Relaxed structures from a DFT study of Pt (Fm-3m); in shear on (001) along [110]

They can include metastable forms, forms that only their symmetry keeps from distorting, and reference structures, such as a clean host or a free molecule. Many lattices were held, and may come from another functional.

The crystal (Pt), relaxed in r2SCAN with its shear strain held at 1.4% and its other strains free:
{"group": "C2/m", "cell": {"a": 4.796, "b": 2.785, "c": 2.785, "beta": 124.7}, "sites": [["Pt", "2a", 0, 0, 0]]}

The crystal (Pt), relaxed in r2SCAN with its shear strain held at 3.5% and its other strains free:
{"group": "C2/m", "cell": {"a": 4.76, "b": 2.781, "c": 2.78, "beta": 123.71}, "sites": [["Pt", "2a", 0, 0, 0]]}

The crystal (Pt), relaxed in r2SCAN with its shear strain held at 7% and its other strains free:
{"group": "C2/m", "cell": {"a": 4.72, "b": 2.767, "c": 2.766, "beta": 121.84}, "sites": [["Pt", "2a", 0, 0, 0]]}

The crystal (Pt), relaxed in r2SCAN with its shear strain held at 10.5% and its other strains free:
{"group": "C2/m", "cell": {"a": 4.696, "b": 2.752, "c": 2.749, "beta": 119.82}, "sites": [["Pt", "2a", 0, 0, 0]]}

The crystal (Pt), relaxed in r2SCAN with its shear strain held at 17.5% and its other strains free:
{"group": "C2/m", "cell": {"a": 4.669, "b": 2.725, "c": 2.722, "beta": 115.81}, "sites": [["Pt", "2a", 0, 0, 0]]}

The crystal (Pt), relaxed in r2SCAN with its shear strain held at 12.25% and its other strains free:
{"group": "C2/m", "cell": {"a": 4.687, "b": 2.745, "c": 2.742, "beta": 118.81}, "sites": [["Pt", "2a", 0, 0, 0]]}

The crystal (Pt), relaxed in r2SCAN with its shear strain held at 15.75% and its other strains free:
{"group": "C2/m", "cell": {"a": 4.673, "b": 2.731, "c": 2.728, "beta": 116.81}, "sites": [["Pt", "2a", 0, 0, 0]]}

The crystal (Pt), relaxed in r2SCAN with its shear strain held at 14% and its other strains free:
{"group": "C2/m", "cell": {"a": 4.679, "b": 2.738, "c": 2.735, "beta": 117.81}, "sites": [["Pt", "2a", 0, 0, 0]]}

The crystal (Pt), relaxed in r2SCAN with its shear strain held at 11.37% and its other strains free:
{"group": "C2/m", "cell": {"a": 4.691, "b": 2.748, "c": 2.745, "beta": 119.32}, "sites": [["Pt", "2a", 0, 0, 0]]}

The crystal (Pt), relaxed in PBEsol with its shear strain held at 1.4% and its other strains free:
{"group": "C2/m", "cell": {"a": 4.769, "b": 2.77, "c": 2.77, "beta": 124.7}, "sites": [["Pt", "2a", 0, 0, 0]]}

The crystal (Pt), relaxed in PBEsol with its shear strain held at 3.5% and its other strains free:
{"group": "C2/m", "cell": {"a": 4.732, "b": 2.766, "c": 2.765, "beta": 123.73}, "sites": [["Pt", "2a", 0, 0, 0]]}

The crystal (Pt), relaxed in PBEsol with its shear strain held at 7% and its other strains free:
{"group": "C2/m", "cell": {"a": 4.689, "b": 2.755, "c": 2.752, "beta": 121.9}, "sites": [["Pt", "2a", 0, 0, 0]]}

The crystal (Pt), relaxed in PBEsol with its shear strain held at 10.5% and its other strains free:
{"group": "C2/m", "cell": {"a": 4.664, "b": 2.739, "c": 2.736, "beta": 119.9}, "sites": [["Pt", "2a", 0, 0, 0]]}

The crystal (Pt), relaxed in PBEsol with its shear strain held at 14% and its other strains free:
{"group": "C2/m", "cell": {"a": 4.646, "b": 2.726, "c": 2.722, "beta": 117.89}, "sites": [["Pt", "2a", 0, 0, 0]]}

The crystal (Pt), relaxed in PBEsol with its shear strain held at 21% and its other strains free:
{"group": "C2/m", "cell": {"a": 4.624, "b": 2.703, "c": 2.699, "beta": 113.94}, "sites": [["Pt", "2a", 0, 0, 0]]}

The crystal (Pt), relaxed in PBEsol with its shear strain held at 19.25% and its other strains free:
{"group": "C2/m", "cell": {"a": 4.628, "b": 2.708, "c": 2.704, "beta": 114.92}, "sites": [["Pt", "2a", 0, 0, 0]]}

The crystal (Pt), relaxed in PBEsol with its shear strain held at 17.5% and its other strains free:
{"group": "C2/m", "cell": {"a": 4.633, "b": 2.714, "c": 2.71, "beta": 115.91}, "sites": [["Pt", "2a", 0, 0, 0]]}

The crystal (Pt), relaxed in PBEsol with its shear strain held at 15.75% and its other strains free:
{"group": "C2/m", "cell": {"a": 4.638, "b": 2.719, "c": 2.715, "beta": 116.9}, "sites": [["Pt", "2a", 0, 0, 0]]}

The crystal (Pt), relaxed in RPBE with its shear strain held at 1.4% and its other strains free:
{"group": "C2/m", "cell": {"a": 4.86, "b": 2.823, "c": 2.822, "beta": 124.7}, "sites": [["Pt", "2a", 0, 0, 0]]}

The crystal (Pt), relaxed in RPBE with its shear strain held at 3.5% and its other strains free:
{"group": "C2/m", "cell": {"a": 4.824, "b": 2.818, "c": 2.817, "beta": 123.72}, "sites": [["Pt", "2a", 0, 0, 0]]}

The crystal (Pt), relaxed in RPBE with its shear strain held at 7% and its other strains free:
{"group": "C2/m", "cell": {"a": 4.781, "b": 2.806, "c": 2.805, "beta": 121.88}, "sites": [["Pt", "2a", 0, 0, 0]]}

The crystal (Pt), relaxed in RPBE with its shear strain held at 10.5% and its other strains free:
{"group": "C2/m", "cell": {"a": 4.756, "b": 2.79, "c": 2.788, "beta": 119.88}, "sites": [["Pt", "2a", 0, 0, 0]]}

The crystal (Pt), relaxed in RPBE with its shear strain held at 14% and its other strains free:
{"group": "C2/m", "cell": {"a": 4.738, "b": 2.776, "c": 2.774, "beta": 117.87}, "sites": [["Pt", "2a", 0, 0, 0]]}

The crystal (Pt), relaxed in RPBE with its shear strain held at 17.5% and its other strains free:
{"group": "C2/m", "cell": {"a": 4.725, "b": 2.764, "c": 2.762, "beta": 115.88}, "sites": [["Pt", "2a", 0, 0, 0]]}

The crystal (Pt), relaxed in RPBE with its shear strain held at 21% and its other strains free:
{"group": "C2/m", "cell": {"a": 4.717, "b": 2.753, "c": 2.752, "beta": 113.93}, "sites": [["Pt", "2a", 0, 0, 0]]}

The crystal (Pt), relaxed in RPBE with its shear strain held at 12.25% and its other strains free:
{"group": "C2/m", "cell": {"a": 4.746, "b": 2.783, "c": 2.781, "beta": 118.87}, "sites": [["Pt", "2a", 0, 0, 0]]}

The crystal (Pt), relaxed in RPBE with its shear strain held at 15.35% and its other strains free:
{"group": "C2/m", "cell": {"a": 4.732, "b": 2.771, "c": 2.769, "beta": 117.1}, "sites": [["Pt", "2a", 0, 0, 0]]}
